Relaxed structures: C2/m CuAl(11-2) on I4/mmm Ba2ZnN2(110)

2 cells of CuAl(11-2) on 3 of Ba2ZnN2(110), with [021] along [3-3-1]; the film is strained by +3.0% and +2.5% in the plane and −1.9% along its normal. The learned potential PET-MAD placed the film on the substrate, for up to three pairs of terminations. DFT then relaxed up to 6 Å on each side of the interface, with the rest of the substrate held and the rest of the film rigid, and the same atoms of each slab alone.

The interface (50 Al, 48 Ba, 50 Cu, 48 N and 24 Zn atoms), relaxed in r2SCAN+rVV10:
220
Lattice="-8.7945 -6.4571 0 8.7945 -6.4571 0 0 0 48" pbc="T T F"
Ba 0 -10.822 7.207
Ba -2.93 -8.548 7.207
Ba 2.933 -8.548 7.207
Zn -5.873 -6.461 7.234
Zn -0.01 -6.461 7.234
Zn 5.853 -6.461 7.234
Ba -2.931 -4.365 7.207
Ba 2.932 -4.365 7.207
Ba 0.001 -2.091 7.207
N -5.887 -8.277 7.35
N -0.024 -8.277 7.35
N 5.839 -8.277 7.35
N -5.868 -4.646 7.346
N -0.005 -4.646 7.346
N 5.858 -4.646 7.346
N -0.006 -11.095 10.023
N -2.942 -8.276 10.024
N 2.921 -8.276 10.024
Zn -2.937 -6.457 10.03
Zn 2.926 -6.457 10.03
Zn 8.789 -6.457 10.03
N -2.938 -4.638 10.023
N 2.925 -4.638 10.023
N -0.011 -1.819 10.024
Ba -5.866 -8.456 10.121
Ba -0.003 -8.456 10.121
Ba 5.86 -8.456 10.121
Ba -5.864 -4.455 10.118
Ba -0.001 -4.455 10.118
Ba 5.862 -4.455 10.118
Ba 0 -10.908 13.037
Ba -2.931 -8.463 13.037
Ba 2.932 -8.463 13.037
N -5.863 -8.281 13.037
N 0 -8.281 13.037
N 5.863 -8.281 13.037
Zn -5.863 -6.457 13.037
Zn 0 -6.457 13.037
Zn 5.863 -6.457 13.037
N -5.863 -4.633 13.037
N 0 -4.633 13.037
N 5.863 -4.633 13.037
Ba -2.931 -4.451 13.037
Ba 2.932 -4.451 13.037
Ba 0 -2.006 13.037
N 0 -11.09 15.969
Ba -5.863 -8.463 15.969
Ba 0 -8.463 15.969
Ba 5.863 -8.463 15.969
N -2.931 -8.281 15.969
N 2.932 -8.281 15.969
Zn -2.932 -6.457 15.969
Zn 2.932 -6.457 15.969
N -2.931 -4.633 15.969
N 2.932 -4.633 15.969
Ba -5.863 -4.451 15.969
Ba 0 -4.451 15.969
Ba 5.863 -4.451 15.969
N 0 -1.824 15.969
Zn 0 0 15.969
Ba 0 -10.908 18.9
Ba -2.931 -8.463 18.9
Ba 2.932 -8.463 18.9
N -5.863 -8.281 18.9
N 0 -8.281 18.9
N 5.863 -8.281 18.9
Zn -5.863 -6.457 18.9
Zn 0 -6.457 18.9
Zn 5.863 -6.457 18.9
N -5.863 -4.633 18.9
N 0 -4.633 18.9
N 5.863 -4.633 18.9
Ba -2.931 -4.451 18.9
Ba 2.932 -4.451 18.9
Ba 0 -2.006 18.9
N 0 -11.09 21.832
Ba -5.863 -8.463 21.832
Ba 0 -8.463 21.832
Ba 5.863 -8.463 21.832
N -2.931 -8.281 21.832
N 2.932 -8.281 21.832
Zn -2.932 -6.457 21.832
Zn 2.932 -6.457 21.832
N -2.931 -4.633 21.832
N 2.932 -4.633 21.832
Ba -5.863 -4.451 21.832
Ba 0 -4.451 21.832
Ba 5.863 -4.451 21.832
N 0 -1.824 21.832
Zn 0 0 21.832
Ba -2.921 -8.461 24.63
N -5.875 -8.325 24.71
N 0.071 -8.323 24.745
N 5.862 -4.722 24.739
Ba 2.924 -4.481 24.735
Ba -0.038 -2.005 24.679
Ba 0.01 -10.976 24.823
Ba 2.925 -8.521 24.77
N 5.726 -8.355 24.798
Zn -5.885 -6.499 24.775
Zn 0.051 -6.496 24.775
Zn 5.807 -6.538 24.754
N -5.91 -4.684 24.905
N 0.059 -4.686 24.879
Ba -2.938 -4.53 24.885
N -3.02 -8.205 27.223
N -0.093 -1.564 27.218
Ba -5.795 -8.4 27.542
Ba 5.874 -4.338 27.481
Ba -0.082 -8.294 27.568
Ba 5.842 -8.429 27.703
N -2.892 -4.573 27.702
Ba 0.027 -4.165 27.7
Zn -2.938 -6.457 27.769
Zn -0.025 -12.809 27.938
N -0.027 -10.872 27.941
Ba -5.896 -4.512 27.867
N 3.043 -4.626 27.988
Zn 2.862 -6.474 28.07
N 2.787 -8.334 28.158
Cu -2.813 -4.712 29.728
Al -0.311 -10.756 29.818
Al 3.368 -4.597 29.899
Al 2.558 -8.285 30.076
Cu 5.925 -4.819 30.297
Al -1.447 -6.739 30.367
Cu -7.597 -6.351 30.413
Cu 1.095 -6.198 30.392
Al 7.389 -6.677 30.493
Cu -3.997 -6.874 30.626
Cu 4.841 -6.933 30.68
Al -6.042 -8.325 30.844
Al -0.59 -4.347 30.874
Al -2.636 -9.079 31.02
Al -4.852 -4.056 31.02
Cu 0.113 -8.442 31.087
Al -2.549 -2.599 31.111
Cu 0.117 -1.961 31.266
Cu 1.555 -10.428 31.509
Cu 1.66 -3.974 31.652
Cu 2.935 -6.118 32.154
Cu -5.848 -6.066 32.255
Al -2.968 -5.395 32.318
Al 5.472 -5.443 32.605
Al 0.431 -12.509 32.694
Al 0.435 -6.143 32.73
Cu -1.706 -7.573 32.836
Al 4.33 -8.026 32.852
Cu 7.028 -7.487 32.873
Al -4.319 -7.867 32.958
Cu 1.806 -8.353 33.076
Al -0.324 -9.762 33.175
Cu 1.894 -1.88 33.17
Al -0.303 -3.243 33.32
Cu -2.894 -9.725 33.611
Al 3.302 -4.038 33.592
Cu -2.928 -3.281 33.628
Al 3.198 -10.513 33.664
Cu -1.408 -11.781 34.243
Cu -1.425 -5.332 34.246
Cu -0.026 -7.432 34.781
Al 2.574 -6.65 34.763
Al -6.232 -6.626 34.816
Cu -0.012 -0.969 34.756
Al -2.566 -7.391 35.189
Al 6.228 -7.391 35.189
Cu -4.75 -8.799 35.298
Cu 4.045 -8.799 35.298
Al 1.447 -9.233 35.452
Al 1.447 -2.776 35.452
Cu -1.153 -9.666 35.607
Cu -1.153 -3.209 35.607
Al -3.334 -4.619 35.714
Al 5.46 -4.619 35.714
Al 0.304 -11.827 36.088
Al 0.304 -5.37 36.088
Cu -5.898 -4.577 36.13
Cu 2.897 -4.577 36.13
Cu -4.478 -6.688 36.68
Cu 4.317 -6.688 36.68
Cu -3.021 -8.769 37.25
Al -0.387 -7.975 37.233
Cu -3.021 -2.312 37.25
Al -0.387 -1.518 37.233
Cu 1.044 -10.13 37.737
Al -5.606 -8.726 37.694
Al 3.188 -8.726 37.694
Cu 1.044 -3.673 37.737
Al -1.535 -10.554 37.918
Al -1.535 -4.096 37.918
Cu -4.165 -4.547 38.049
Cu 4.629 -4.547 38.049
Al -6.338 -5.969 38.203
Al 2.456 -5.969 38.203
Al -2.627 -6.6 38.412
Al 6.168 -6.6 38.412
Cu -0.06 -12.388 38.497
Cu -0.06 -5.93 38.497
Cu 1.122 -8.07 39.321
Cu 1.122 -1.613 39.321
Cu -1.351 -8.628 39.566
Cu -1.351 -2.171 39.566
Cu 2.695 -10.085 39.722
Cu 2.695 -3.628 39.722
Al -3.635 -9.338 39.8
Al -3.635 -2.881 39.8
Cu -2.14 -11.301 40.214
Al 0.247 -10.386 40.203
Cu -2.14 -4.844 40.214
Al 0.247 -3.929 40.203
Cu -7.062 -5.844 40.536
Cu 1.732 -5.844 40.536
Al -4.573 -5.323 40.533
Al 4.222 -5.323 40.533
Al -5.573 -7.771 40.586
Al 3.222 -7.771 40.586
Cu -3.045 -7.175 40.803
Cu 5.75 -7.175 40.803
Al -0.563 -6.689 40.86
Al 8.231 -6.689 40.86

The strained slab of C2/m CuAl(11-2) alone (50 Al and 50 Cu atoms), relaxed in r2SCAN+rVV10:
100
Lattice="-8.7945 -6.4571 0 8.7945 -6.4571 0 0 0 24" pbc="T T F"
Cu -2.823 -4.855 6.562
Cu 5.968 -4.855 6.563
Al -1.431 -6.777 6.807
Al 7.364 -6.776 6.808
Al -0.507 -10.675 6.885
Cu -7.606 -6.219 6.937
Cu 1.193 -6.218 6.936
Al -5.193 -4.614 6.917
Al 3.595 -4.623 6.911
Al -0.504 -4.219 6.885
Al -6.11 -8.325 7.243
Al 2.684 -8.323 7.243
Cu -3.981 -6.952 7.188
Cu 4.815 -6.954 7.188
Al -2.757 -9.132 7.529
Al -2.753 -2.675 7.53
Cu 0.138 -8.367 7.72
Cu 0.137 -1.91 7.723
Cu 1.57 -10.447 8.171
Cu 1.57 -3.991 8.172
Cu -5.889 -6.133 8.822
Cu 2.907 -6.133 8.825
Al -3.191 -5.375 8.955
Al 5.6 -5.375 8.955
Al 0.348 -12.566 9.192
Al 0.347 -6.11 9.191
Cu -1.797 -7.541 9.323
Cu 6.997 -7.539 9.323
Al -4.382 -7.922 9.478
Al 4.413 -7.924 9.478
Al -0.384 -9.75 9.726
Cu 1.847 -8.372 9.678
Al -0.384 -3.295 9.726
Cu 1.847 -1.915 9.678
Al -5.497 -4.062 10.102
Al 3.297 -4.062 10.102
Cu -2.926 -9.736 10.172
Cu -2.926 -3.279 10.172
Cu -1.458 -11.822 10.774
Cu -1.457 -5.366 10.775
Cu -0.05 -7.467 11.264
Al -6.264 -6.659 11.336
Al 2.531 -6.659 11.337
Cu -0.05 -1.01 11.263
Al -2.592 -7.429 11.707
Al 6.202 -7.429 11.707
Cu -4.775 -8.837 11.816
Cu 4.019 -8.837 11.816
Al 1.421 -9.271 11.97
Al 1.421 -2.814 11.97
Cu -1.178 -9.705 12.125
Cu -1.178 -3.248 12.125
Al -3.36 -4.658 12.232
Al 5.434 -4.658 12.232
Al 0.278 -11.865 12.605
Al 0.278 -5.408 12.605
Cu -5.923 -4.616 12.647
Cu 2.871 -4.616 12.647
Cu -4.503 -6.726 13.198
Cu 4.291 -6.726 13.198
Cu -3.046 -8.807 13.767
Al -0.413 -8.014 13.751
Cu -3.046 -2.35 13.767
Al -0.413 -1.557 13.751
Al -5.632 -8.764 14.212
Al 3.162 -8.764 14.212
Cu 1.019 -10.168 14.255
Cu 1.019 -3.711 14.255
Al -1.56 -10.592 14.436
Al -1.56 -4.135 14.436
Cu -4.191 -4.585 14.567
Cu 4.604 -4.585 14.567
Al -6.364 -6.008 14.721
Al 2.431 -6.008 14.721
Al -2.653 -6.639 14.93
Al 6.142 -6.639 14.93
Cu -0.086 -12.426 15.015
Cu -0.086 -5.969 15.015
Cu 1.097 -8.109 15.838
Cu 1.097 -1.652 15.838
Cu -1.376 -8.666 16.084
Cu -1.376 -2.209 16.084
Cu 2.67 -10.124 16.24
Cu 2.67 -3.667 16.24
Al -3.661 -9.377 16.318
Al -3.661 -2.92 16.318
Al 0.222 -10.425 16.721
Cu -2.166 -4.883 16.731
Cu 6.629 -4.883 16.731
Al 0.222 -3.968 16.721
Al -5.598 -7.809 17.104
Al 3.196 -7.809 17.104
Cu -7.088 -5.882 17.054
Cu 1.706 -5.882 17.054
Al -4.598 -5.362 17.051
Al 4.196 -5.362 17.051
Cu -3.07 -7.214 17.32
Cu 5.724 -7.214 17.32
Al -0.589 -6.727 17.378
Al 8.205 -6.727 17.378

The interface (50 Al, 48 Ba, 50 Cu, 48 N and 24 Zn atoms), relaxed in r2SCAN+rVV10:
220
Lattice="-8.7945 -6.4571 0 8.7945 -6.4571 0 0 0 48" pbc="T T F"
Ba 0 -10.822 7.21
Ba -2.93 -8.548 7.21
Ba 2.933 -8.548 7.21
Zn -5.873 -6.461 7.237
Zn -0.01 -6.461 7.237
Zn 5.853 -6.461 7.237
Ba -2.931 -4.365 7.21
Ba 2.932 -4.365 7.21
Ba 0.001 -2.091 7.21
N -5.887 -8.277 7.353
N -0.024 -8.277 7.353
N 5.839 -8.277 7.353
N -5.868 -4.646 7.35
N -0.005 -4.646 7.35
N 5.858 -4.646 7.35
N -0.006 -11.095 10.027
N -2.942 -8.276 10.028
N 2.921 -8.276 10.028
Zn -2.937 -6.457 10.034
Zn 2.926 -6.457 10.034
Zn 8.789 -6.457 10.034
N -2.938 -4.638 10.027
N 2.925 -4.638 10.027
N -0.011 -1.819 10.028
Ba -5.866 -8.456 10.124
Ba -0.003 -8.456 10.124
Ba 5.86 -8.456 10.124
Ba -5.864 -4.455 10.122
Ba -0.001 -4.455 10.122
Ba 5.862 -4.455 10.122
Ba 0 -10.908 13.041
Ba -2.931 -8.463 13.041
Ba 2.932 -8.463 13.041
N -5.863 -8.281 13.041
N 0 -8.281 13.041
N 5.863 -8.281 13.041
Zn -5.863 -6.457 13.041
Zn 0 -6.457 13.041
Zn 5.863 -6.457 13.041
N -5.863 -4.633 13.041
N 0 -4.633 13.041
N 5.863 -4.633 13.041
Ba -2.931 -4.451 13.041
Ba 2.932 -4.451 13.041
Ba 0 -2.006 13.041
N 0 -11.09 15.972
Ba -5.863 -8.463 15.972
Ba 0 -8.463 15.972
Ba 5.863 -8.463 15.972
N -2.931 -8.281 15.972
N 2.932 -8.281 15.972
Zn -2.932 -6.457 15.972
Zn 2.932 -6.457 15.972
N -2.931 -4.633 15.972
N 2.932 -4.633 15.972
Ba -5.863 -4.451 15.972
Ba 0 -4.451 15.972
Ba 5.863 -4.451 15.972
N 0 -1.824 15.972
Zn 0 0 15.972
Ba 0 -10.908 18.904
Ba -2.931 -8.463 18.904
Ba 2.932 -8.463 18.904
N -5.863 -8.281 18.904
N 0 -8.281 18.904
N 5.863 -8.281 18.904
Zn -5.863 -6.457 18.904
Zn 0 -6.457 18.904
Zn 5.863 -6.457 18.904
N -5.863 -4.633 18.904
N 0 -4.633 18.904
N 5.863 -4.633 18.904
Ba -2.931 -4.451 18.904
Ba 2.932 -4.451 18.904
Ba 0 -2.006 18.904
N 0 -11.09 21.835
Ba -5.863 -8.463 21.835
Ba 0 -8.463 21.835
Ba 5.863 -8.463 21.835
N -2.931 -8.281 21.835
N 2.932 -8.281 21.835
Zn -2.932 -6.457 21.835
Zn 2.932 -6.457 21.835
N -2.931 -4.633 21.835
N 2.932 -4.633 21.835
Ba -5.863 -4.451 21.835
Ba 0 -4.451 21.835
Ba 5.863 -4.451 21.835
N 0 -1.824 21.835
Zn 0 0 21.835
Ba 2.917 -8.491 24.721
N 5.944 -8.187 24.686
N -0.107 -4.638 24.742
Ba 2.938 -4.526 24.696
Ba -2.971 -4.4 24.696
Ba 0.058 -1.986 24.682
Ba -0.016 -10.905 24.759
Ba -2.884 -8.381 24.781
N -5.832 -8.325 24.771
Zn -5.864 -6.499 24.764
Zn -0.021 -6.469 24.825
Zn 5.899 -6.358 24.754
N -5.916 -4.678 24.764
N 0.03 -8.297 24.931
N 5.89 -4.535 24.928
Ba 5.971 -8.211 27.417
Zn 2.999 -6.676 27.42
Ba -5.701 -8.718 27.534
N 2.637 -4.901 27.474
Ba -0.105 -4.437 27.546
N 3.232 -8.472 27.558
Ba -5.966 -4.547 27.601
Zn -2.992 -6.126 27.677
N -3.193 -4.3 27.737
Zn -8.667 -6.525 27.77
Ba 5.925 -4.401 27.802
Ba 0.091 -8.407 27.926
N -2.746 -7.923 27.896
N 0.421 -1.877 27.871
N -0.14 -11.192 28.095
Cu 2.214 -5.576 29.364
Cu 3.496 -8.294 29.602
Al -3.46 -3.929 29.601
Al -2.925 -7.683 29.815
Al 0.686 -1.875 29.785
Al -0.06 -11.381 30.028
Cu -5.494 -8.006 30.41
Cu -1.558 -9.561 30.645
Cu -1.322 -3.131 30.566
Cu 2.403 -10.332 30.721
Al 5.79 -7.827 30.696
Al -4.023 -9.872 30.813
Al 0.155 -5.098 30.793
Cu 2.283 -3.703 30.782
Al 1.5 -7.475 30.901
Al -4.789 -5.836 31.021
Cu -7.208 -6.408 31.146
Al 3.867 -6.015 31.118
Cu 6.35 -5.345 31.141
Cu -2.332 -5.339 31.199
Cu -0.932 -7.351 31.61
Cu -0.78 -0.787 31.554
Cu 0.467 -9.427 32.144
Al 3.456 -8.731 32.228
Cu 0.46 -2.982 32.381
Al 2.946 -2.372 32.742
Al -1.975 -9.322 32.95
Cu -4.16 -4.411 32.922
Al -2.001 -2.945 32.857
Cu -0.626 -11.635 33.046
Al 1.984 -11.177 32.979
Al 1.914 -4.898 32.971
Cu 4.595 -4.458 32.974
Al -2.824 -6.627 33.25
Cu -0.654 -5.264 33.171
Al 6.033 -6.62 33.265
Al 0.787 -7.437 33.641
Cu 3.389 -6.677 33.649
Cu -5.398 -6.603 33.616
Al 0.757 -0.87 33.618
Cu -3.923 -8.671 34.3
Cu 4.884 -8.686 34.273
Cu -2.491 -10.799 34.811
Cu -2.491 -4.342 34.811
Al 0.105 -10.007 34.852
Al 0.105 -3.55 34.852
Al -5.054 -4.301 35.222
Al 3.74 -4.301 35.222
Cu -7.237 -5.71 35.331
Cu 1.557 -5.71 35.331
Al -1.041 -6.143 35.485
Al 7.754 -6.143 35.485
Cu -3.64 -6.577 35.64
Cu 5.154 -6.577 35.64
Al -5.822 -7.987 35.747
Al 2.972 -7.987 35.747
Al -2.184 -8.737 36.12
Al -2.184 -2.28 36.12
Cu 0.421 -7.942 36.151
Cu 0.421 -1.485 36.151
Cu 1.829 -10.051 36.685
Cu 1.829 -3.594 36.685
Cu -5.513 -5.707 37.243
Cu 3.281 -5.707 37.243
Al -2.905 -4.899 37.327
Al 5.89 -4.899 37.327
Al 0.741 -12.122 37.705
Al 0.741 -5.665 37.705
Cu -1.467 -7.055 37.751
Cu 7.328 -7.055 37.751
Al -4.032 -7.47 37.959
Al 4.763 -7.47 37.959
Cu -6.631 -7.89 38.101
Cu 2.163 -7.89 38.101
Al -0.009 -9.323 38.206
Al -0.009 -2.866 38.206
Al 3.625 -10.017 38.403
Al 3.625 -3.56 38.403
Cu -2.551 -9.281 38.597
Cu -2.551 -2.824 38.597
Cu -1.213 -11.447 39.251
Cu -1.213 -4.99 39.251
Cu 0.237 -7.051 39.711
Cu 0.237 -0.594 39.711
Al -5.716 -6.296 39.85
Al 3.079 -6.296 39.85
Cu -4.459 -8.469 40.23
Cu 4.336 -8.469 40.23
Al -2.304 -7.108 40.172
Al 6.491 -7.108 40.172
Al -3.261 -4.373 40.432
Al 5.534 -4.373 40.432
Al 0.846 -11.2 40.537
Cu -0.82 -9.217 40.485
Al 0.846 -4.743 40.537
Cu -0.82 -2.76 40.485
Al 1.79 -8.672 40.558
Al 1.79 -2.215 40.558
Cu -5.614 -4.132 40.831
Cu 3.18 -4.132 40.831

The strained slab of C2/m CuAl(11-2) alone (50 Al and 50 Cu atoms), relaxed in r2SCAN+rVV10:
100
Lattice="-8.7945 -6.4571 0 8.7945 -6.4571 0 0 0 24" pbc="T T F"
Al 0.924 -8.706 6.548
Al 0.924 -2.249 6.548
Cu -5.375 -8.24 6.668
Cu 3.42 -8.24 6.668
Al -2.844 -7.633 6.846
Al 5.951 -7.633 6.846
Al -3.842 -10.084 6.871
Cu -1.36 -9.571 6.926
Al -3.842 -3.627 6.871
Cu -1.36 -3.114 6.926
Al 0.138 -11.47 7.241
Al 0.138 -5.013 7.241
Cu 2.516 -10.528 7.254
Cu 2.516 -4.071 7.254
Al -4.786 -6.058 7.641
Al 4.008 -6.058 7.641
Cu -2.321 -5.322 7.742
Cu 6.474 -5.322 7.742
Cu -7.065 -6.783 7.857
Cu 1.73 -6.782 7.857
Cu -0.755 -7.356 8.152
Cu -0.755 -0.899 8.152
Cu 0.475 -9.472 8.953
Al 3.046 -8.786 9.042
Cu 0.475 -3.015 8.953
Al 3.046 -2.329 9.042
Al -2.05 -9.454 9.262
Al -2.05 -2.997 9.262
Cu -4.216 -4.395 9.422
Cu 4.578 -4.395 9.422
Al 1.944 -11.309 9.53
Al 1.944 -4.852 9.53
Cu -0.642 -11.717 9.725
Cu -0.642 -5.26 9.725
Al -2.79 -6.662 9.788
Al 6.005 -6.662 9.788
Al 0.804 -7.419 10.227
Cu -5.367 -6.634 10.222
Cu 3.427 -6.634 10.222
Al 0.803 -0.962 10.227
Cu -3.905 -8.702 10.812
Cu 4.889 -8.702 10.812
Cu -2.485 -10.806 11.36
Al 0.111 -10.015 11.402
Cu -2.485 -4.349 11.36
Al 0.111 -3.558 11.402
Al -5.049 -4.309 11.772
Al 3.746 -4.309 11.772
Cu -7.232 -5.717 11.88
Cu 1.563 -5.717 11.88
Al -1.035 -6.151 12.034
Al 7.759 -6.151 12.034
Cu -3.635 -6.585 12.189
Cu 5.16 -6.585 12.189
Al -5.817 -7.995 12.297
Al 2.978 -7.995 12.297
Al -2.178 -8.745 12.67
Cu 0.427 -7.95 12.701
Al -2.179 -2.288 12.67
Cu 0.427 -1.493 12.701
Cu 1.834 -10.059 13.234
Cu 1.834 -3.602 13.234
Cu -5.508 -5.715 13.793
Cu 3.287 -5.715 13.793
Al -2.899 -4.906 13.877
Al 5.895 -4.906 13.877
Al 0.746 -12.13 14.255
Cu -1.461 -7.063 14.3
Cu 7.333 -7.063 14.3
Al 0.746 -5.672 14.255
Al -4.026 -7.478 14.508
Al 4.769 -7.478 14.508
Cu -6.626 -7.897 14.65
Cu 2.169 -7.897 14.65
Al -0.003 -9.331 14.755
Al -0.003 -2.874 14.755
Al 3.63 -10.025 14.953
Al 3.63 -3.568 14.953
Cu -2.546 -9.289 15.147
Cu -2.546 -2.832 15.147
Cu -1.207 -11.455 15.8
Cu -1.207 -4.998 15.8
Cu 0.243 -7.059 16.26
Cu 0.243 -0.602 16.26
Al -5.71 -6.304 16.4
Al 3.084 -6.304 16.4
Al -2.298 -7.115 16.721
Al 6.496 -7.115 16.721
Cu -4.453 -8.476 16.779
Cu 4.341 -8.476 16.779
Cu -0.814 -9.224 17.035
Al -3.255 -4.381 16.982
Al 5.539 -4.381 16.982
Cu -0.814 -2.767 17.035
Al 0.851 -11.208 17.087
Al 1.796 -8.679 17.108
Al 0.851 -4.751 17.087
Al 1.796 -2.222 17.108
Cu -5.609 -4.14 17.38
Cu 3.186 -4.14 17.38

The interface (50 Al, 48 Ba, 50 Cu, 48 N and 24 Zn atoms), relaxed in r2SCAN+rVV10:
220
Lattice="-8.7945 -6.4571 0 8.7945 -6.4571 0 0 0 48" pbc="T T F"
Ba 0 -10.822 7.123
Ba -2.93 -8.548 7.123
Ba 2.933 -8.548 7.123
Ba -2.931 -4.365 7.123
Ba 2.932 -4.365 7.123
Ba 0.001 -2.091 7.123
Zn -5.873 -6.461 7.15
Zn -0.01 -6.461 7.15
Zn 5.853 -6.461 7.15
N -5.887 -8.277 7.266
N -0.024 -8.277 7.266
N 5.839 -8.277 7.266
N -5.868 -4.646 7.263
N -0.005 -4.646 7.263
N 5.858 -4.646 7.263
N -0.006 -11.095 9.94
N -2.942 -8.276 9.941
N 2.921 -8.276 9.941
Zn -2.937 -6.457 9.946
Zn 2.926 -6.457 9.946
Zn 8.789 -6.457 9.946
N -2.938 -4.638 9.94
N 2.925 -4.638 9.94
N -0.011 -1.819 9.941
Ba -5.866 -8.456 10.037
Ba -0.003 -8.456 10.037
Ba 5.86 -8.456 10.037
Ba -5.864 -4.455 10.035
Ba -0.001 -4.455 10.035
Ba 5.862 -4.455 10.035
Ba 0 -10.908 12.954
Ba -2.931 -8.463 12.954
Ba 2.932 -8.463 12.954
N -5.863 -8.281 12.954
N 0 -8.281 12.954
N 5.863 -8.281 12.954
Zn -5.863 -6.457 12.954
Zn 0 -6.457 12.954
Zn 5.863 -6.457 12.954
N -5.863 -4.633 12.954
N 0 -4.633 12.954
N 5.863 -4.633 12.954
Ba -2.931 -4.451 12.954
Ba 2.932 -4.451 12.954
Ba 0 -2.006 12.954
N 0 -11.09 15.885
Ba -5.863 -8.463 15.885
Ba 0 -8.463 15.885
Ba 5.863 -8.463 15.885
N -2.931 -8.281 15.885
N 2.932 -8.281 15.885
Zn -2.932 -6.457 15.885
Zn 2.932 -6.457 15.885
N -2.931 -4.633 15.885
N 2.932 -4.633 15.885
Ba -5.863 -4.451 15.885
Ba 0 -4.451 15.885
Ba 5.863 -4.451 15.885
N 0 -1.824 15.885
Zn 0 0 15.885
Ba 0 -10.908 18.817
Ba -2.931 -8.463 18.817
Ba 2.932 -8.463 18.817
N -5.863 -8.281 18.817
N 0 -8.281 18.817
N 5.863 -8.281 18.817
Zn -5.863 -6.457 18.817
Zn 0 -6.457 18.817
Zn 5.863 -6.457 18.817
N -5.863 -4.633 18.817
N 0 -4.633 18.817
N 5.863 -4.633 18.817
Ba -2.931 -4.451 18.817
Ba 2.932 -4.451 18.817
Ba 0 -2.006 18.817
N 0 -11.09 21.748
Ba -5.863 -8.463 21.748
Ba 0 -8.463 21.748
Ba 5.863 -8.463 21.748
N -2.931 -8.281 21.748
N 2.932 -8.281 21.748
Zn -2.932 -6.457 21.748
Zn 2.932 -6.457 21.748
N -2.931 -4.633 21.748
N 2.932 -4.633 21.748
Ba -5.863 -4.451 21.748
Ba 0 -4.451 21.748
Ba 5.863 -4.451 21.748
N 0 -1.824 21.748
Zn 0 0 21.748
Ba -2.93 -8.456 24.63
Ba 2.914 -8.489 24.611
N 5.736 -8.28 24.611
N 0.046 -8.199 24.606
Zn 5.825 -6.467 24.643
Ba -2.896 -4.485 24.618
Ba 0.016 -10.881 24.692
Zn 0.069 -6.377 24.676
N -5.884 -4.65 24.72
N 5.903 -4.655 24.705
Ba 2.942 -4.434 24.7
Ba -0.017 -1.946 24.734
N -5.889 -8.294 24.788
Zn -5.875 -6.471 24.753
N 0.124 -4.564 24.766
N -3.016 -8.306 27.262
N -2.806 -4.611 27.279
Ba 5.622 -8.551 27.445
Ba 0.038 -8.242 27.443
N -0.318 -1.586 27.436
N 0.149 -10.826 27.528
Zn -2.896 -6.414 27.482
Ba 6.028 -4.572 27.554
Zn 0.073 -12.692 27.67
Ba -5.75 -8.533 27.68
Zn 2.928 -6.47 27.677
Ba -5.866 -4.462 27.651
Ba -0.176 -4.238 27.835
N 2.785 -8.307 27.881
N 3.304 -4.701 27.992
Cu -2.601 -8.278 29.088
Cu -0.942 -1.373 29.263
Cu -0.109 -10.606 29.507
Al 2.74 -8.038 29.808
Al 3.503 -5.208 29.868
Al -1.397 -6.506 30.339
Cu -7.635 -6.165 30.319
Cu 1.137 -6.145 30.381
Cu 5.212 -7.244 30.543
Al 7.48 -5.931 30.706
Al -5.169 -5.473 30.844
Al -6.132 -7.909 30.941
Cu -3.671 -7.415 30.925
Al -1.982 -9.59 31.017
Cu 0.3 -8.373 30.952
Al -2.188 -2.839 30.952
Cu 0.266 -1.971 31.203
Al 1.505 -10.437 31.428
Cu 4.079 -9.507 31.395
Cu 4.199 -3.249 31.402
Al 1.767 -4.012 31.485
Cu -0.564 -4.589 31.626
Cu 5.523 -5.237 32.008
Cu -3.037 -5.149 31.995
Cu -1.814 -7.349 32.698
Cu 6.946 -7.311 32.697
Al -8.016 -6.573 32.786
Al 0.704 -6.628 32.773
Al 4.386 -7.356 32.906
Cu 2.224 -8.706 33.129
Al -4.327 -7.212 33.183
Cu 2.255 -2.281 33.244
Al -0.337 -9.158 33.283
Cu -2.931 -9.575 33.422
Cu -2.966 -3.072 33.439
Al -0.396 -2.701 33.371
Al -5.122 -4.417 33.546
Al 3.69 -4.511 33.569
Al -1.487 -11.71 33.937
Cu 1.123 -10.928 34.026
Al -1.485 -5.296 34.013
Cu 1.122 -4.508 33.998
Cu 2.578 -6.577 34.529
Cu -6.224 -6.542 34.609
Cu -4.792 -8.663 35.126
Cu 4.003 -8.663 35.126
Al -2.196 -7.871 35.167
Al 6.599 -7.871 35.167
Al 1.439 -8.622 35.538
Al 1.439 -2.165 35.538
Cu -0.744 -10.031 35.646
Cu -0.744 -3.574 35.646
Al -3.342 -4.007 35.8
Al 5.453 -4.007 35.8
Cu -5.941 -4.441 35.955
Cu 2.853 -4.441 35.955
Al 0.671 -12.308 36.063
Al 0.671 -5.851 36.063
Al -4.451 -6.621 36.416
Al 4.344 -6.621 36.416
Cu -1.875 -5.813 36.471
Cu 6.92 -5.813 36.471
Cu -0.46 -7.918 36.963
Cu -0.46 -1.461 36.963
Cu 1.013 -10.037 37.566
Al 3.566 -9.189 37.615
Cu 1.013 -3.58 37.566
Al 3.566 -2.732 37.615
Al -1.54 -9.996 38.025
Al -1.54 -3.539 38.025
Cu -3.753 -4.924 38.055
Cu 5.042 -4.924 38.055
Al -6.335 -5.415 38.23
Al 2.46 -5.415 38.23
Cu -0.127 -12.239 38.42
Cu -0.127 -5.782 38.42
Al -2.267 -7.2 38.542
Al 6.528 -7.2 38.542
Cu -4.772 -7.132 38.97
Cu 4.023 -7.132 38.97
Al 0.735 -8.12 39.121
Al 0.735 -1.663 39.121
Cu -3.549 -9.311 39.539
Cu -3.549 -2.854 39.539
Cu -2.072 -11.355 40.043
Cu -2.072 -4.898 40.043
Al 0.731 -10.656 40.18
Al 0.731 -4.199 40.18
Al 2.962 -8.881 40.405
Cu -6.826 -6.436 40.422
Cu 1.968 -6.436 40.422
Al 2.962 -2.424 40.405
Al -4.639 -5.003 40.474
Al 4.156 -5.004 40.474
Al -1.424 -9.037 40.759
Cu -3.04 -7.062 40.846
Cu 5.755 -7.062 40.846
Al -1.424 -2.58 40.759
Al -0.518 -6.553 40.952
Al 8.276 -6.553 40.952
